Relaxed structures from a DFT study of Cl at the Σ17 (530)[001] symmetric tilt grain boundary in bcc Mo

They can include metastable forms and reference structures, such as a clean host or a free molecule. Learned potentials proposed many of the starting structures, and made any amorphous part.

A periodic cell (1 Cl and 143 Mo atoms), relaxed in r2SCAN with the first 24 atoms held:
144
Lattice="9.4523 0 0 4.7262 9.186 0 0 0 26.3686" pbc="T T T"
Mo 3.284 4.9 0.523
Mo 6.435 4.9 0.523
Mo 9.585 4.9 0.523
Mo 4.811 7.105 0.649
Mo 7.962 7.105 0.649
Mo 11.112 7.105 0.649
Mo 2.116 0.154 1.606
Mo 5.267 0.154 1.606
Mo 8.418 0.154 1.606
Mo 3.649 2.293 1.946
Mo 6.8 2.293 1.946
Mo 9.951 2.293 1.946
Mo 6.012 6.886 24.422
Mo 9.163 6.886 24.422
Mo 12.314 6.886 24.422
Mo 4.479 4.747 24.763
Mo 7.63 4.747 24.763
Mo 10.781 4.747 24.763
Mo 2.448 2.512 25.72
Mo 5.598 2.512 25.72
Mo 8.749 2.512 25.72
Mo 0.921 0.307 25.845
Mo 4.072 0.307 25.845
Mo 7.223 0.307 25.845
Mo 5.056 4.435 2.58
Mo 8.207 4.438 2.586
Mo 11.358 4.439 2.583
Mo 3.491 6.631 3.043
Mo 6.64 6.629 3.041
Mo 9.792 6.631 3.042
Mo 5.153 8.75 3.644
Mo 8.304 8.746 3.643
Mo 11.455 8.749 3.644
Mo 2 1.763 4.177
Mo 5.152 1.762 4.18
Mo 8.303 1.763 4.184
Mo 3.554 3.908 4.706
Mo 6.706 3.908 4.704
Mo 9.856 3.905 4.699
Mo 5.131 6.065 5.23
Mo 8.282 6.063 5.243
Mo 11.431 6.065 5.239
Mo 6.716 8.212 5.787
Mo 9.867 8.215 5.793
Mo 13.018 8.213 5.794
Mo 3.571 1.188 6.311
Mo 6.719 1.196 6.317
Mo 9.87 1.198 6.32
Mo 1.987 3.351 6.864
Mo 5.14 3.355 6.873
Mo 8.288 3.359 6.884
Mo 3.555 5.514 7.406
Mo 6.716 5.516 7.4
Mo 9.864 5.509 7.406
Mo 11.461 7.673 7.948
Mo 5.157 7.661 7.95
Mo 8.308 7.653 7.954
Mo 2.003 0.63 8.471
Mo 8.306 0.647 8.484
Mo 5.156 0.65 8.486
Mo 3.553 2.783 8.994
Mo 6.709 2.788 9.026
Mo 9.876 2.789 9.016
Mo 5.116 4.981 9.527
Mo 11.404 4.983 9.53
Mo 8.314 4.963 9.587
Mo 9.97 7.141 10.11
Mo 6.788 7.087 10.153
Mo 13.087 7.102 10.154
Mo 0.499 0.097 10.588
Mo 3.643 0.105 10.577
Mo 6.813 0.123 10.595
Mo 1.885 2.222 11.229
Mo 5.017 2.248 11.271
Mo 8.26 2.258 11.263
Mo 3.398 4.388 11.541
Mo 6.409 4.371 11.597
Cl 9.098 4.519 11.854
Mo 5.447 6.669 12.553
Mo 8.622 6.785 12.617
Mo 11.84 6.657 12.663
Mo 13.296 8.848 12.655
Mo 7.002 8.866 12.652
Mo 10.161 8.853 12.656
Mo 10.776 4.181 13.535
Mo 4.507 4.318 13.711
Mo 7.634 4.237 13.775
Mo 2.941 2.143 13.857
Mo 9.268 2.003 14.013
Mo 6.078 2.114 13.959
Mo 5.767 9.04 14.79
Mo 8.906 9.089 14.777
Mo 12.053 9.086 14.785
Mo 4.211 6.913 15.141
Mo 7.379 6.912 15.114
Mo 10.513 6.912 15.106
Mo 2.741 4.77 15.678
Mo 5.914 4.781 15.773
Mo 9.088 4.768 15.757
Mo 4.339 2.589 16.234
Mo 10.655 2.582 16.231
Mo 7.496 2.573 16.267
Mo 2.71 0.446 16.827
Mo 5.854 0.445 16.828
Mo 9.006 0.44 16.84
Mo 9.011 7.436 17.349
Mo 12.159 7.431 17.347
Mo 5.859 7.437 17.365
Mo 4.302 5.293 17.882
Mo 7.461 5.293 17.881
Mo 10.613 5.29 17.865
Mo 2.737 3.136 18.408
Mo 5.886 3.127 18.424
Mo 9.042 3.126 18.42
Mo 1.154 0.971 18.974
Mo 4.304 0.969 18.976
Mo 7.455 0.965 18.98
Mo 4.308 7.99 19.502
Mo 7.458 7.987 19.498
Mo 10.609 7.987 19.498
Mo 12.192 5.83 20.047
Mo 5.888 5.827 20.052
Mo 9.042 5.829 20.052
Mo 4.314 3.659 20.578
Mo 7.467 3.663 20.579
Mo 10.619 3.663 20.576
Mo 2.736 1.505 21.131
Mo 5.886 1.504 21.135
Mo 9.038 1.504 21.133
Mo 5.89 8.527 21.67
Mo 9.04 8.527 21.67
Mo 12.19 8.526 21.672
Mo 4.348 6.378 22.192
Mo 7.498 6.38 22.195
Mo 10.648 6.378 22.193
Mo 2.778 4.179 22.718
Mo 5.929 4.178 22.721
Mo 9.079 4.177 22.721
Mo 1.111 2.055 23.329
Mo 4.262 2.054 23.329
Mo 7.414 2.055 23.33
Mo 7.409 9.045 23.787
Mo 10.559 9.043 23.786
Mo 13.711 9.043 23.786

A slab (1 Cl and 143 Mo atoms), relaxed in r2SCAN with the first 24 atoms held:
144
Lattice="9.4523 0 0 4.7262 9.186 0 0 0 38.2" pbc="T T F"
Mo 6.023 6.921 17.161
Mo 9.173 6.921 17.161
Mo 12.324 6.921 17.161
Mo 4.504 4.785 17.497
Mo 7.655 4.785 17.497
Mo 10.805 4.785 17.497
Mo 2.467 2.535 18.453
Mo 5.617 2.535 18.453
Mo 8.768 2.535 18.453
Mo 0.922 0.34 18.576
Mo 4.073 0.34 18.576
Mo 7.224 0.34 18.576
Mo 3.309 4.919 19.626
Mo 6.46 4.919 19.626
Mo 9.611 4.919 19.626
Mo 4.865 7.111 19.786
Mo 8.016 7.111 19.786
Mo 11.166 7.111 19.786
Mo 2.136 0.156 20.697
Mo 5.287 0.156 20.697
Mo 8.438 0.156 20.697
Mo 3.657 2.296 21.05
Mo 6.808 2.296 21.05
Mo 9.958 2.296 21.05
Mo 4.354 4.058 6.492
Mo 7.504 4.058 6.492
Mo 10.655 4.058 6.492
Mo 2.773 2.1 6.912
Mo 5.924 2.1 6.912
Mo 9.075 2.1 6.912
Mo 5.922 9.107 7.471
Mo 9.073 9.107 7.471
Mo 12.224 9.107 7.471
Mo 4.345 6.978 7.934
Mo 7.496 6.978 7.934
Mo 10.646 6.979 7.934
Mo 2.772 4.778 8.415
Mo 5.923 4.778 8.415
Mo 9.074 4.778 8.415
Mo 4.348 2.585 9.036
Mo 7.499 2.585 9.036
Mo 10.65 2.586 9.036
Mo 2.769 0.433 9.54
Mo 5.92 0.432 9.54
Mo 9.071 0.433 9.54
Mo 5.922 7.447 10.055
Mo 9.073 7.447 10.055
Mo 12.224 7.447 10.055
Mo 4.35 5.301 10.603
Mo 7.501 5.301 10.603
Mo 10.652 5.301 10.603
Mo 2.771 3.144 11.171
Mo 5.921 3.144 11.171
Mo 9.072 3.144 11.171
Mo 1.195 0.974 11.714
Mo 4.346 0.974 11.714
Mo 7.496 0.974 11.714
Mo 4.346 8.009 12.229
Mo 7.496 8.009 12.229
Mo 10.647 8.009 12.229
Mo 5.925 5.857 12.777
Mo 9.076 5.856 12.777
Mo 12.227 5.856 12.776
Mo 4.348 3.685 13.319
Mo 7.499 3.685 13.319
Mo 10.65 3.685 13.319
Mo 2.765 1.529 13.872
Mo 5.916 1.529 13.871
Mo 9.067 1.529 13.872
Mo 5.919 8.548 14.403
Mo 9.069 8.548 14.402
Mo 12.22 8.548 14.402
Mo 4.373 6.406 14.928
Mo 7.524 6.406 14.927
Mo 10.674 6.406 14.927
Mo 2.801 4.208 15.453
Mo 5.952 4.208 15.452
Mo 9.103 4.208 15.453
Mo 1.131 2.083 16.062
Mo 4.281 2.083 16.061
Mo 7.432 2.083 16.062
Mo 7.425 9.075 16.515
Mo 10.576 9.075 16.516
Mo 13.727 9.075 16.515
Mo 5.073 4.442 21.681
Mo 8.224 4.443 21.681
Mo 11.374 4.442 21.682
Mo 3.502 6.64 22.149
Mo 6.656 6.64 22.149
Mo 9.805 6.64 22.146
Mo 5.164 8.761 22.74
Mo 8.314 8.765 22.747
Mo 11.467 8.767 22.747
Mo 2.011 1.774 23.277
Mo 5.163 1.773 23.279
Mo 8.316 1.775 23.278
Mo 3.56 3.915 23.799
Mo 6.714 3.915 23.799
Mo 9.863 3.922 23.802
Mo 5.134 6.082 24.33
Mo 8.287 6.082 24.334
Mo 11.433 6.082 24.334
Mo 6.718 8.244 24.886
Mo 9.867 8.236 24.882
Mo 13.015 8.244 24.886
Mo 3.569 1.22 25.429
Mo 6.715 1.221 25.43
Mo 9.868 1.225 25.416
Mo 1.988 3.378 25.975
Mo 5.138 3.377 25.97
Mo 8.289 3.378 25.978
Mo 3.563 5.525 26.478
Mo 6.714 5.524 26.479
Mo 9.865 5.535 26.513
Mo 5.137 7.692 27.027
Mo 8.294 7.69 27.038
Mo 11.436 7.692 27.042
Mo 1.996 0.675 27.596
Mo 5.142 0.661 27.588
Mo 8.287 0.674 27.597
Mo 3.565 2.817 28.144
Mo 6.711 2.817 28.146
Mo 9.866 2.823 28.139
Mo 5.136 4.983 28.661
Mo 8.294 4.996 28.692
Mo 11.434 4.996 28.689
Mo 6.698 7.152 29.14
Mo 13.037 7.153 29.14
Mo 9.867 7.182 29.236
Mo 3.574 0.135 29.761
Mo 6.704 0.136 29.77
Mo 0.412 0.154 29.778
Mo 5.138 2.285 30.23
Mo 1.982 2.368 30.266
Mo 8.304 2.363 30.266
Mo 3.571 4.495 30.72
Mo 6.71 4.496 30.72
Mo 9.861 4.385 30.771
Mo 5.144 6.654 31.23
Mo 8.206 6.689 31.315
Mo 11.528 6.688 31.305
Mo 6.748 8.628 31.68
Mo 12.986 8.636 31.681
Cl 9.872 5.729 32.958

A slab (1 Cl and 144 Mo atoms), relaxed in r2SCAN with the first 24 atoms held:
145
Lattice="9.4523 0 0 4.7262 9.186 0 0 0 38.2" pbc="T T F"
Mo 6.023 6.921 17.161
Mo 9.173 6.921 17.161
Mo 12.324 6.921 17.161
Mo 4.504 4.785 17.497
Mo 7.655 4.785 17.497
Mo 10.805 4.785 17.497
Mo 2.467 2.535 18.453
Mo 5.617 2.535 18.453
Mo 8.768 2.535 18.453
Mo 0.922 0.34 18.576
Mo 4.073 0.34 18.576
Mo 7.224 0.34 18.576
Mo 3.309 4.919 19.626
Mo 6.46 4.919 19.626
Mo 9.611 4.919 19.626
Mo 4.865 7.111 19.786
Mo 8.016 7.111 19.786
Mo 11.166 7.111 19.786
Mo 2.136 0.156 20.697
Mo 5.287 0.156 20.697
Mo 8.438 0.156 20.697
Mo 3.657 2.296 21.05
Mo 6.808 2.296 21.05
Mo 9.958 2.296 21.05
Mo 4.354 4.056 6.492
Mo 7.504 4.056 6.492
Mo 10.655 4.056 6.492
Mo 2.773 2.099 6.912
Mo 5.924 2.099 6.912
Mo 9.075 2.099 6.912
Mo 5.922 9.106 7.471
Mo 9.073 9.105 7.471
Mo 12.224 9.105 7.471
Mo 4.345 6.977 7.934
Mo 7.496 6.977 7.934
Mo 10.647 6.977 7.934
Mo 2.772 4.776 8.415
Mo 5.923 4.776 8.415
Mo 9.074 4.776 8.415
Mo 4.348 2.584 9.036
Mo 7.499 2.584 9.036
Mo 10.65 2.584 9.036
Mo 2.77 0.431 9.539
Mo 5.92 0.431 9.539
Mo 9.071 0.431 9.539
Mo 5.922 7.446 10.055
Mo 9.073 7.446 10.055
Mo 12.223 7.446 10.055
Mo 4.35 5.3 10.603
Mo 7.501 5.3 10.603
Mo 10.652 5.3 10.603
Mo 2.771 3.143 11.17
Mo 5.921 3.143 11.171
Mo 9.072 3.143 11.171
Mo 1.195 0.973 11.714
Mo 4.346 0.973 11.714
Mo 7.496 0.973 11.714
Mo 4.346 8.008 12.229
Mo 7.497 8.008 12.229
Mo 10.647 8.008 12.229
Mo 5.925 5.856 12.776
Mo 9.076 5.855 12.776
Mo 12.227 5.855 12.776
Mo 4.348 3.684 13.319
Mo 7.499 3.684 13.319
Mo 10.65 3.684 13.319
Mo 2.765 1.528 13.871
Mo 5.916 1.528 13.872
Mo 9.067 1.528 13.871
Mo 5.918 8.547 14.402
Mo 9.069 8.548 14.402
Mo 12.22 8.547 14.402
Mo 4.372 6.405 14.927
Mo 7.523 6.405 14.927
Mo 10.674 6.405 14.927
Mo 2.802 4.208 15.453
Mo 5.952 4.208 15.452
Mo 9.103 4.207 15.452
Mo 1.131 2.083 16.062
Mo 4.281 2.083 16.061
Mo 7.432 2.083 16.062
Mo 7.426 9.074 16.515
Mo 10.577 9.074 16.516
Mo 13.727 9.074 16.515
Mo 5.074 4.443 21.683
Mo 8.226 4.444 21.682
Mo 11.375 4.444 21.683
Mo 3.503 6.641 22.146
Mo 6.655 6.641 22.146
Mo 9.805 6.641 22.146
Mo 5.166 8.766 22.744
Mo 8.316 8.767 22.747
Mo 11.467 8.768 22.748
Mo 2.014 1.778 23.277
Mo 5.163 1.776 23.276
Mo 8.313 1.778 23.277
Mo 3.562 3.922 23.8
Mo 6.714 3.921 23.8
Mo 9.864 3.924 23.805
Mo 5.135 6.085 24.333
Mo 8.288 6.085 24.333
Mo 11.435 6.085 24.334
Mo 6.72 8.241 24.882
Mo 9.87 8.24 24.885
Mo 13.018 8.242 24.882
Mo 3.567 1.228 25.42
Mo 6.72 1.228 25.421
Mo 9.869 1.226 25.425
Mo 1.986 3.39 25.979
Mo 5.14 3.385 25.971
Mo 8.292 3.391 25.979
Mo 3.565 5.533 26.489
Mo 6.715 5.533 26.488
Mo 9.866 5.542 26.518
Mo 5.139 7.69 27.032
Mo 8.288 7.695 27.037
Mo 11.442 7.695 27.038
Mo 1.985 0.675 27.582
Mo 5.145 0.681 27.586
Mo 8.302 0.676 27.582
Mo 3.551 2.824 28.134
Mo 6.729 2.825 28.135
Mo 9.868 2.822 28.14
Mo 5.139 4.981 28.683
Mo 8.295 5.003 28.704
Mo 11.439 5.004 28.703
Mo 6.7 7.153 29.163
Mo 9.868 7.176 29.231
Mo 13.037 7.156 29.163
Mo 3.56 0.15 29.741
Mo 6.723 0.151 29.741
Mo 0.416 0.156 29.77
Mo 5.134 2.285 30.303
Mo 1.997 2.354 30.272
Mo 8.281 2.353 30.273
Mo 3.583 4.482 30.725
Mo 6.7 4.479 30.724
Mo 9.865 4.371 30.76
Mo 5.145 6.673 31.293
Mo 8.271 6.729 31.356
Mo 11.472 6.725 31.351
Mo 6.743 8.592 31.733
Mo 13.003 8.6 31.728
Mo 9.874 9.029 31.66
Cl 9.875 5.561 32.975

A slab (1 Cl and 143 Mo atoms), relaxed in r2SCAN with the first 24 atoms held:
144
Lattice="9.4523 0 0 4.7262 9.186 0 0 0 38.2" pbc="T T F"
Mo 6.023 6.921 17.161
Mo 9.173 6.921 17.161
Mo 12.324 6.921 17.161
Mo 4.504 4.785 17.497
Mo 7.655 4.785 17.497
Mo 10.805 4.785 17.497
Mo 2.467 2.535 18.453
Mo 5.617 2.535 18.453
Mo 8.768 2.535 18.453
Mo 0.922 0.34 18.576
Mo 4.073 0.34 18.576
Mo 7.224 0.34 18.576
Mo 3.309 4.919 19.626
Mo 6.46 4.919 19.626
Mo 9.611 4.919 19.626
Mo 4.865 7.111 19.786
Mo 8.016 7.111 19.786
Mo 11.166 7.111 19.786
Mo 2.136 0.156 20.697
Mo 5.287 0.156 20.697
Mo 8.438 0.156 20.697
Mo 3.657 2.296 21.05
Mo 6.808 2.296 21.05
Mo 9.958 2.296 21.05
Cl 5.92 0.099 5.421
Mo 4.337 4.092 6.495
Mo 7.518 4.09 6.494
Mo 10.653 4.07 6.489
Mo 5.923 2.175 6.828
Mo 2.76 2.12 6.928
Mo 9.085 2.12 6.927
Mo 9.061 9.06 7.43
Mo 12.233 9.056 7.431
Mo 5.923 9.11 7.479
Mo 10.646 6.897 7.948
Mo 4.337 6.989 7.935
Mo 7.504 6.987 7.934
Mo 2.776 4.778 8.433
Mo 5.922 4.779 8.438
Mo 9.068 4.777 8.434
Mo 4.352 2.571 9.017
Mo 7.495 2.57 9.017
Mo 10.649 2.586 9.037
Mo 2.758 0.429 9.55
Mo 5.92 0.427 9.512
Mo 9.081 0.43 9.549
Mo 5.922 7.451 10.064
Mo 9.07 7.454 10.053
Mo 12.226 7.455 10.053
Mo 4.351 5.3 10.61
Mo 7.499 5.301 10.608
Mo 10.652 5.304 10.611
Mo 2.771 3.146 11.173
Mo 5.92 3.137 11.162
Mo 9.07 3.145 11.174
Mo 1.194 0.976 11.711
Mo 4.347 0.973 11.705
Mo 7.495 0.974 11.707
Mo 4.345 8.01 12.234
Mo 7.497 8.009 12.233
Mo 10.647 8.014 12.224
Mo 5.926 5.856 12.779
Mo 9.077 5.858 12.776
Mo 12.227 5.858 12.775
Mo 4.349 3.682 13.318
Mo 7.498 3.683 13.318
Mo 10.649 3.682 13.32
Mo 2.766 1.53 13.872
Mo 5.915 1.529 13.871
Mo 9.065 1.53 13.872
Mo 5.918 8.549 14.401
Mo 9.07 8.549 14.401
Mo 12.219 8.549 14.401
Mo 4.372 6.405 14.928
Mo 7.523 6.404 14.928
Mo 10.674 6.405 14.925
Mo 2.801 4.209 15.453
Mo 5.952 4.207 15.453
Mo 9.103 4.208 15.454
Mo 1.131 2.084 16.063
Mo 4.282 2.083 16.06
Mo 7.433 2.083 16.06
Mo 7.426 9.074 16.515
Mo 10.576 9.075 16.514
Mo 13.727 9.075 16.515
Mo 5.072 4.444 21.678
Mo 8.222 4.444 21.679
Mo 11.373 4.444 21.679
Mo 9.803 6.644 22.146
Mo 3.501 6.643 22.151
Mo 6.653 6.644 22.152
Mo 5.163 8.766 22.742
Mo 8.313 8.771 22.748
Mo 11.466 8.772 22.747
Mo 2.01 1.777 23.276
Mo 5.162 1.778 23.278
Mo 8.315 1.778 23.279
Mo 3.559 3.92 23.799
Mo 6.712 3.92 23.799
Mo 9.862 3.927 23.798
Mo 5.131 6.088 24.328
Mo 8.283 6.089 24.33
Mo 11.433 6.09 24.332
Mo 6.713 8.25 24.89
Mo 9.864 8.243 24.881
Mo 13.015 8.248 24.889
Mo 3.567 1.229 25.434
Mo 6.714 1.23 25.433
Mo 9.867 1.234 25.417
Mo 1.987 3.38 25.968
Mo 5.136 3.386 25.972
Mo 8.286 3.382 25.972
Mo 3.562 5.535 26.484
Mo 6.71 5.535 26.483
Mo 9.862 5.541 26.498
Mo 5.134 7.711 27.031
Mo 8.292 7.703 27.035
Mo 11.431 7.706 27.038
Mo 1.996 0.681 27.6
Mo 5.14 0.67 27.589
Mo 8.283 0.677 27.597
Mo 9.863 2.823 28.143
Mo 3.566 2.832 28.153
Mo 6.706 2.831 28.154
Mo 11.432 4.992 28.648
Mo 5.133 4.998 28.661
Mo 8.288 4.994 28.65
Mo 6.715 7.142 29.165
Mo 13.013 7.144 29.166
Mo 9.863 7.188 29.21
Mo 0.41 0.151 29.806
Mo 3.564 0.158 29.768
Mo 6.71 0.161 29.779
Mo 5.134 2.322 30.228
Mo 1.974 2.393 30.267
Mo 8.303 2.388 30.262
Mo 9.857 4.473 30.747
Mo 3.557 4.513 30.753
Mo 6.715 4.518 30.753
Mo 8.247 6.623 31.206
Mo 11.48 6.625 31.198
Mo 5.137 6.671 31.254
Mo 6.728 8.663 31.669
Mo 12.996 8.672 31.672

A slab (1 Cl and 144 Mo atoms), relaxed in r2SCAN with the first 24 atoms held:
145
Lattice="9.4523 0 0 4.7262 9.186 0 0 0 38.2" pbc="T T F"
Mo 6.023 6.921 17.161
Mo 9.173 6.921 17.161
Mo 12.324 6.921 17.161
Mo 4.504 4.785 17.497
Mo 7.655 4.785 17.497
Mo 10.805 4.785 17.497
Mo 2.467 2.535 18.453
Mo 5.617 2.535 18.453
Mo 8.768 2.535 18.453
Mo 0.922 0.34 18.576
Mo 4.073 0.34 18.576
Mo 7.224 0.34 18.576
Mo 3.309 4.919 19.626
Mo 6.46 4.919 19.626
Mo 9.611 4.919 19.626
Mo 4.865 7.111 19.786
Mo 8.016 7.111 19.786
Mo 11.166 7.111 19.786
Mo 2.136 0.156 20.697
Mo 5.287 0.156 20.697
Mo 8.438 0.156 20.697
Mo 3.657 2.296 21.05
Mo 6.808 2.296 21.05
Mo 9.958 2.296 21.05
Mo 4.354 4.058 6.492
Mo 7.504 4.058 6.492
Mo 10.655 4.058 6.492
Mo 2.773 2.1 6.912
Mo 5.924 2.1 6.912
Mo 9.075 2.1 6.912
Mo 5.922 9.107 7.471
Mo 9.073 9.107 7.471
Mo 12.224 9.107 7.471
Mo 4.345 6.978 7.934
Mo 7.496 6.978 7.934
Mo 10.647 6.978 7.934
Mo 2.772 4.777 8.416
Mo 5.923 4.777 8.416
Mo 9.074 4.777 8.416
Mo 4.348 2.585 9.036
Mo 7.499 2.585 9.036
Mo 10.65 2.585 9.036
Mo 2.77 0.432 9.54
Mo 5.92 0.432 9.54
Mo 9.071 0.432 9.54
Mo 5.922 7.447 10.055
Mo 9.073 7.447 10.055
Mo 12.224 7.447 10.055
Mo 4.35 5.301 10.603
Mo 7.501 5.301 10.603
Mo 10.652 5.301 10.603
Mo 2.771 3.144 11.171
Mo 5.921 3.144 11.171
Mo 9.072 3.144 11.171
Mo 1.195 0.974 11.714
Mo 4.346 0.974 11.714
Mo 7.496 0.974 11.714
Mo 4.346 8.009 12.229
Mo 7.497 8.009 12.229
Mo 10.647 8.009 12.229
Mo 5.926 5.856 12.777
Mo 9.076 5.856 12.777
Mo 12.227 5.856 12.777
Mo 4.348 3.685 13.319
Mo 7.499 3.685 13.319
Mo 10.65 3.685 13.319
Mo 2.766 1.529 13.872
Mo 5.916 1.529 13.872
Mo 9.067 1.529 13.871
Mo 5.919 8.548 14.402
Mo 9.069 8.548 14.402
Mo 12.22 8.548 14.402
Mo 4.372 6.406 14.927
Mo 7.523 6.406 14.927
Mo 10.674 6.406 14.927
Mo 2.802 4.208 15.453
Mo 5.952 4.208 15.453
Mo 9.103 4.208 15.453
Mo 1.131 2.083 16.062
Mo 4.282 2.083 16.062
Mo 7.433 2.083 16.062
Mo 7.426 9.075 16.515
Mo 10.577 9.075 16.515
Mo 13.727 9.075 16.515
Mo 5.074 4.441 21.68
Mo 8.225 4.441 21.68
Mo 11.375 4.441 21.68
Mo 3.503 6.639 22.147
Mo 6.654 6.64 22.147
Mo 9.805 6.639 22.148
Mo 5.165 8.766 22.747
Mo 8.315 8.767 22.746
Mo 11.466 8.766 22.746
Mo 2.012 1.774 23.276
Mo 5.163 1.774 23.276
Mo 8.313 1.774 23.277
Mo 3.561 3.918 23.8
Mo 6.712 3.918 23.799
Mo 9.863 3.918 23.8
Mo 5.134 6.083 24.329
Mo 8.285 6.083 24.331
Mo 11.435 6.083 24.33
Mo 6.716 8.239 24.886
Mo 9.867 8.238 24.886
Mo 13.018 8.239 24.886
Mo 3.568 1.225 25.428
Mo 6.717 1.225 25.428
Mo 9.869 1.225 25.425
Mo 1.987 3.379 25.972
Mo 5.139 3.378 25.969
Mo 8.289 3.379 25.972
Mo 3.561 5.53 26.492
Mo 6.715 5.53 26.493
Mo 9.864 5.531 26.493
Mo 5.137 7.697 27.031
Mo 8.289 7.7 27.038
Mo 11.436 7.699 27.037
Mo 1.996 0.668 27.595
Mo 5.142 0.67 27.594
Mo 8.289 0.668 27.594
Mo 3.561 2.818 28.148
Mo 6.716 2.817 28.149
Mo 9.864 2.814 28.143
Mo 5.137 4.988 28.655
Mo 8.29 4.986 28.667
Mo 11.436 4.987 28.667
Mo 6.724 7.148 29.175
Mo 9.867 7.146 29.18
Mo 13.008 7.148 29.174
Mo 0.413 0.142 29.77
Mo 3.569 0.152 29.799
Mo 6.709 0.15 29.797
Mo 1.989 2.343 30.259
Mo 8.289 2.342 30.26
Mo 5.137 2.357 30.271
Mo 3.56 4.459 30.735
Mo 6.718 4.458 30.737
Mo 9.865 4.463 30.725
Mo 5.139 6.613 31.226
Mo 8.281 6.673 31.287
Mo 11.45 6.672 31.288
Mo 9.869 8.614 31.718
Mo 6.656 8.655 31.771
Mo 13.08 8.653 31.772
Cl 0.415 0.25 33.597

A slab (1 Cl and 143 Mo atoms), relaxed in r2SCAN with the first 24 atoms held:
144
Lattice="9.4523 0 0 4.7262 9.186 0 0 0 38.2" pbc="T T F"
Mo 6.023 6.921 17.161
Mo 9.173 6.921 17.161
Mo 12.324 6.921 17.161
Mo 4.504 4.785 17.497
Mo 7.655 4.785 17.497
Mo 10.805 4.785 17.497
Mo 2.467 2.535 18.453
Mo 5.617 2.535 18.453
Mo 8.768 2.535 18.453
Mo 0.922 0.34 18.576
Mo 4.073 0.34 18.576
Mo 7.224 0.34 18.576
Mo 3.309 4.919 19.626
Mo 6.46 4.919 19.626
Mo 9.611 4.919 19.626
Mo 4.865 7.111 19.786
Mo 8.016 7.111 19.786
Mo 11.166 7.111 19.786
Mo 2.136 0.156 20.697
Mo 5.287 0.156 20.697
Mo 8.438 0.156 20.697
Mo 3.657 2.296 21.05
Mo 6.808 2.296 21.05
Mo 9.958 2.296 21.05
Mo 4.353 4.059 6.494
Mo 7.503 4.058 6.493
Mo 10.654 4.058 6.493
Mo 2.772 2.1 6.913
Mo 5.923 2.1 6.913
Mo 9.074 2.1 6.912
Mo 5.922 9.108 7.471
Mo 9.072 9.108 7.471
Mo 12.223 9.108 7.471
Mo 4.344 6.979 7.934
Mo 7.495 6.979 7.934
Mo 10.646 6.98 7.934
Mo 2.772 4.779 8.416
Mo 5.922 4.779 8.416
Mo 9.073 4.779 8.416
Mo 4.348 2.586 9.036
Mo 7.499 2.586 9.036
Mo 10.649 2.586 9.036
Mo 2.769 0.433 9.54
Mo 5.92 0.433 9.54
Mo 9.07 0.433 9.54
Mo 5.922 7.448 10.055
Mo 9.072 7.448 10.055
Mo 12.223 7.448 10.056
Mo 4.349 5.302 10.603
Mo 7.5 5.302 10.603
Mo 10.651 5.302 10.603
Mo 2.77 3.145 11.171
Mo 5.921 3.145 11.171
Mo 9.072 3.145 11.171
Mo 1.194 0.975 11.714
Mo 4.345 0.975 11.714
Mo 7.496 0.975 11.714
Mo 4.345 8.01 12.23
Mo 7.496 8.01 12.23
Mo 10.647 8.01 12.23
Mo 5.925 5.857 12.777
Mo 9.076 5.857 12.777
Mo 12.227 5.857 12.777
Mo 4.348 3.685 13.319
Mo 7.499 3.685 13.319
Mo 10.649 3.685 13.319
Mo 2.765 1.53 13.872
Mo 5.916 1.53 13.872
Mo 9.067 1.53 13.872
Mo 5.918 8.549 14.403
Mo 9.069 8.548 14.402
Mo 12.22 8.549 14.402
Mo 4.372 6.406 14.927
Mo 7.523 6.406 14.927
Mo 10.674 6.406 14.927
Mo 2.801 4.208 15.453
Mo 5.952 4.208 15.452
Mo 9.103 4.208 15.453
Mo 1.131 2.083 16.062
Mo 4.282 2.083 16.061
Mo 7.433 2.083 16.062
Mo 7.425 9.075 16.515
Mo 10.576 9.075 16.516
Mo 13.727 9.075 16.515
Mo 5.072 4.442 21.678
Mo 8.223 4.442 21.679
Mo 11.374 4.443 21.68
Mo 9.805 6.642 22.147
Mo 3.502 6.642 22.152
Mo 6.655 6.643 22.153
Mo 5.164 8.765 22.739
Mo 8.314 8.768 22.747
Mo 11.467 8.771 22.747
Mo 2.01 1.776 23.276
Mo 5.162 1.776 23.28
Mo 8.315 1.777 23.279
Mo 3.56 3.92 23.799
Mo 6.713 3.919 23.8
Mo 9.863 3.926 23.797
Mo 5.133 6.086 24.327
Mo 8.285 6.087 24.331
Mo 11.434 6.088 24.333
Mo 6.716 8.248 24.891
Mo 9.868 8.241 24.883
Mo 13.016 8.246 24.89
Mo 3.574 1.229 25.432
Mo 6.718 1.227 25.437
Mo 9.872 1.232 25.413
Mo 1.99 3.378 25.968
Mo 5.139 3.386 25.974
Mo 8.287 3.381 25.972
Mo 3.562 5.536 26.487
Mo 6.711 5.535 26.487
Mo 9.862 5.542 26.5
Mo 5.133 7.708 27.028
Mo 8.293 7.701 27.035
Mo 11.429 7.701 27.044
Mo 1.994 0.674 27.605
Mo 5.14 0.661 27.588
Mo 8.284 0.676 27.594
Mo 9.859 2.827 28.137
Mo 3.569 2.832 28.151
Mo 6.707 2.827 28.155
Mo 5.133 4.998 28.658
Mo 8.287 4.992 28.653
Mo 11.431 4.993 28.651
Mo 6.714 7.146 29.176
Mo 9.867 7.178 29.235
Mo 13.009 7.15 29.184
Mo 0.452 0.174 29.755
Mo 3.576 0.162 29.77
Mo 6.745 0.151 29.777
Mo 5.139 2.314 30.218
Mo 8.319 2.349 30.264
Mo 1.99 2.385 30.268
Mo 6.719 4.509 30.749
Mo 9.853 4.457 30.749
Mo 3.545 4.526 30.752
Mo 8.221 6.606 31.209
Mo 5.112 6.675 31.23
Mo 11.426 6.573 31.274
Mo 6.665 8.731 31.651
Mo 12.993 8.651 31.734
Cl 11.439 7.821 33.423
